Relaxed structures: Ge/Ge0.90625Sn0.09375 on Ge(001)

Each layer is strained to the substrate's lattice, and an alloy is one quasirandom cell.

A superlattice of the two layers (Ge93Sn3), relaxed in r2SCAN:
96
Lattice="7.9903 0 0 0 7.9903 0 0 0 34.3669" pbc="T T T"
Ge 4.002 0.005 0.661
Ge 4.005 3.993 0.669
Ge 7.98 4.004 0.692
Ge 7.983 7.985 0.682
Ge 5.987 0.002 2.099
Ge 2.003 4 2.09
Ge 5.987 3.996 2.109
Ge 2.003 7.988 2.087
Ge 2 1.998 3.508
Ge 5.991 1.997 3.521
Ge 2.004 5.995 3.514
Ge 5.987 5.996 3.521
Ge 0.003 1.998 4.932
Ge 3.993 1.998 4.937
Ge 0.002 5.995 4.931
Ge 3.994 5.995 4.942
Ge 0.002 0.001 6.353
Ge 3.994 0.002 6.358
Ge 0.002 3.996 6.352
Ge 3.995 3.995 6.357
Ge 1.997 0.001 7.775
Ge 5.995 0.001 7.774
Ge 1.997 3.995 7.775
Ge 5.995 3.995 7.774
Ge 1.998 1.997 9.194
Ge 5.995 1.997 9.195
Ge 1.998 5.994 9.193
Ge 5.994 5.993 9.194
Ge 0.003 1.996 10.615
Ge 3.995 1.996 10.614
Ge 0.003 5.993 10.614
Ge 3.995 5.993 10.613
Ge 3.995 -0.001 12.036
Ge 0.004 3.995 12.031
Ge 3.993 3.995 12.031
Ge 0.003 7.989 12.036
Ge 5.995 3.995 13.442
Ge 1.998 3.994 13.456
Ge 1.998 7.989 13.46
Ge 5.995 7.988 13.452
Ge 1.998 1.998 14.881
Ge 5.995 2.002 14.862
Ge 1.997 5.99 14.88
Ge 5.996 5.986 14.866
Ge 4.007 2.001 16.29
Ge 7.981 2.001 16.293
Ge 4.004 5.985 16.289
Ge 7.984 5.986 16.298
Ge 7.973 0.001 17.707
Ge 4.002 3.994 17.718
Ge 7.985 3.99 17.727
Ge 4.013 7.987 17.697
Ge 2.003 0.004 19.082
Ge 2.003 3.987 19.134
Ge 5.989 3.996 19.159
Ge 5.988 7.984 19.155
Ge 2.011 1.967 20.53
Ge 1.998 6.019 20.505
Ge 5.981 1.993 20.579
Ge 5.991 5.991 20.594
Ge 0.024 1.973 21.949
Ge 3.973 1.974 22.002
Ge 0.045 6.009 21.967
Ge 3.947 6.01 21.971
Ge 0.104 3.979 23.327
Ge 0.023 0.008 23.413
Ge 3.881 4.007 23.367
Ge 3.974 7.97 23.454
Sn 6.006 4.055 24.815
Ge 6.014 7.941 24.822
Ge 1.978 0.017 24.903
Ge 1.972 3.971 24.889
Ge 1.915 5.988 26.284
Ge 1.99 1.995 26.389
Ge 6.091 6.087 26.364
Sn 5.98 1.917 26.479
Ge 0.031 6.016 27.838
Sn 3.98 6.01 27.842
Ge 0.104 1.984 27.939
Ge 3.873 1.979 27.957
Ge 0.022 4.018 29.3
Ge 0.049 7.974 29.339
Ge 3.946 0.059 29.428
Ge 3.973 3.933 29.389
Ge 6.012 0.019 30.749
Ge 6.013 3.977 30.746
Ge 1.976 4.008 30.792
Ge 1.975 7.983 30.843
Ge 1.969 2.012 32.22
Ge 6.021 2 32.197
Ge 1.993 5.982 32.235
Ge 5.994 5.993 32.161
Ge 4.001 2.004 33.6
Ge 4.011 5.989 33.616
Ge 7.971 5.989 33.623
Ge 7.984 2.004 33.653
